Relaxed surfaces of SrScMn2AsO3 (I4mm)

Miller indices refer to the conventional cell with roughly a = 4.2 Å, c = 13.4 Å. A slab's termination, or an adsorbate's site, needn't be the most stable one. Unless it was free, the lattice is the bulk crystal's, which may come from another functional.

A (001) slab (8 As, 16 Mn, 24 O, 8 Sc and 8 Sr atoms, net moment 2 μB), relaxed in r2SCAN with the first 20 atoms held:
64
Lattice="8.6327 0 0 0.0726 8.6324 0 0 0 28.3785" pbc="T T F"
As 0 0 12.747
As 4.316 0 12.747
As 0.036 4.316 12.747
As 4.353 4.316 12.747
Sr 2.176 2.158 14.189
Sr 6.493 2.158 14.189
Sr 2.213 6.474 14.189
Sr 6.529 6.474 14.189
Sc 0 0 15.607
O 2.158 0 15.628
Sc 4.316 0 15.607
O 6.475 0 15.628
O 0.018 2.158 15.628
O 4.335 2.158 15.628
Sc 0.036 4.316 15.607
O 2.194 4.316 15.628
Sc 4.353 4.316 15.607
O 6.511 4.316 15.628
O 0.054 6.474 15.628
O 4.371 6.474 15.628
Sr 4.382 0.002 7.974
Sr 8.64 8.631 7.974
O 2.158 0 8.859
O 6.475 0 9.101
O 4.326 2.095 9.121
O 8.646 2.094 9.119
Sc 2.165 2.335 9.142
Sc 6.484 2.357 9.142
Sc 2.224 6.297 9.142
Sc 6.537 6.276 9.142
O 0.063 6.538 9.121
O 4.376 6.539 9.119
O 2.194 4.316 9.284
O 6.511 4.316 9.292
O 2.169 2.099 11.094
O 6.49 2.144 11.115
O 2.22 6.533 11.094
O 6.532 6.489 11.115
Mn 2.158 0 11.225
Mn 6.475 0 11.227
Mn 4.341 2.15 11.257
Mn 8.643 2.15 11.26
Mn 4.379 6.483 11.26
Mn 8.681 6.483 11.257
Mn 2.194 4.316 11.361
Mn 6.511 4.316 11.376
O 4.546 0.011 17.628
O 4.36 4.315 17.604
O 8.662 4.318 17.604
O 8.476 8.621 17.628
Mn 2.158 0 17.707
Mn 6.475 0 17.687
Mn 4.315 2.246 17.808
Mn 8.631 2.251 17.81
Mn 0.074 6.386 17.808
Mn 4.391 6.381 17.81
Mn 2.194 4.316 17.936
Mn 6.511 4.316 17.92
As 2.153 2.052 19.237
As 2.236 6.581 19.237
As 6.478 2.068 19.259
As 6.544 6.565 19.259
Sr 4.327 0.007 20.186
Sr 8.695 8.625 20.186
